Relaxed structures: Fm-3m NaI(100) on I4/mmm Na4OI2(001)

1 cell of NaI(100) on 1 of Na4OI2(001), with [01-1] along [010]; the film is strained by +2.0% and +2.0% in the plane and −0.6% along its normal. The learned potential PET-MAD placed the film on the substrate, for up to three pairs of terminations. DFT then relaxed up to 6 Å on each side of the interface, with the rest of the substrate held and the rest of the film rigid, and the same atoms of each slab alone.

The interface (12 I, 18 Na and 3 O atoms), relaxed in r2SCAN+rVV10:
33
Lattice="4.6013 0 0 0 4.6013 0 0 0 53.76" pbc="T T F"
I 2.298 2.3 7.131
Na 0.001 4.6 7.328
O 0.004 0.003 9.563
Na 2.307 0.005 9.555
Na 4.595 2.302 9.558
Na 0 0 11.809
I 2.301 2.301 11.956
I 0 0 15.026
Na 2.301 2.301 15.173
Na 2.301 0 17.429
Na 0 2.301 17.429
O 2.301 2.301 17.429
Na 2.301 2.301 19.685
I 0 0 19.832
I 2.301 2.301 22.902
Na 0 0 23.05
O 0.001 0 25.302
Na 0.002 2.3 25.298
Na 2.302 4.601 25.301
Na 0.001 0 27.563
I 2.301 2.3 27.677
Na 2.297 2.3 30.838
I 4.598 4.601 30.789
I 2.297 2.299 33.981
Na 4.598 4.599 33.967
Na 2.3 2.299 37.15
I 4.601 4.6 37.15
I 2.3 2.299 40.321
Na 4.601 4.6 40.321
I 0.001 0 43.458
Na 2.314 2.305 43.519
Na 0.006 4.599 46.543
I 2.305 2.297 46.704

The strained slab of Fm-3m NaI(100) alone (6 I and 6 Na atoms), relaxed in r2SCAN+rVV10:
12
Lattice="4.6013 0 0 0 4.6013 0 0 0 30.24" pbc="T T F"
I 0.009 4.596 7.153
Na 2.304 2.291 7.312
Na 0.011 4.593 10.326
I 2.305 2.297 10.394
Na 2.303 2.299 13.533
I 0.002 4.599 13.533
I 2.303 2.299 16.704
Na 0.002 4.599 16.704
I 0.004 4.6 19.841
Na 2.317 2.304 19.902
Na 0.009 4.599 22.926
I 2.308 2.297 23.087
